Relaxed structures: AuSb2 with Pt on 2 of 8 Au sites and Ga on 3 of 16 Sb sites

The cell and atoms relaxed within their starting symmetry. The learned potential PET-MAD chose the sites of any additives.

The crystal (Au6Ga3Pt2Sb13), relaxed in r2SCAN:
24
Lattice="9.3125 0.0003 0.0084 4.6565 8.0421 0.012 4.6632 2.6881 7.5582" pbc="T T T"
Au 9.462 7.982 0.02
Au 13.953 8.063 0.145
Sb 9.255 2.723 0.512
Sb 3.446 1.948 1.388
Ga 11.68 8.019 1.411
Sb 8.07 6.043 1.471
Sb 5.765 3.326 2.266
Sb 11.585 5.512 2.361
Ga 5.847 7.381 2.381
Sb 9.3 2.681 3.331
Au 6.943 1.322 3.711
Pt 9.318 5.329 3.797
Au 13.969 5.401 3.751
Au 16.226 9.3 3.839
Sb 9.281 7.971 4.258
Sb 12.816 3.295 5.221
Sb 7.008 5.354 5.16
Sb 12.908 7.473 5.249
Sb 10.567 4.707 6.128
Sb 7.017 2.698 6.203
Ga 15.152 8.713 6.185
Sb 9.357 8.081 7.098
Pt 11.65 6.725 7.541
Au 16.294 6.762 7.545
